Relaxed structures: bilayer InOCl

The layers stand free in vacuum.

One layer alone (2 Cl, 2 In and 2 O atoms), relaxed in r2SCAN+rVV10:
6
Lattice="3.5286 0 0 0 4.0765 0 0 0 29.16" pbc="T T F"
Cl 0 2.038 15.822
In 1.764 2.038 17.627
O 1.764 0 18.253
O 0 2.038 18.993
In 0 0 19.619
Cl 1.764 0 21.423
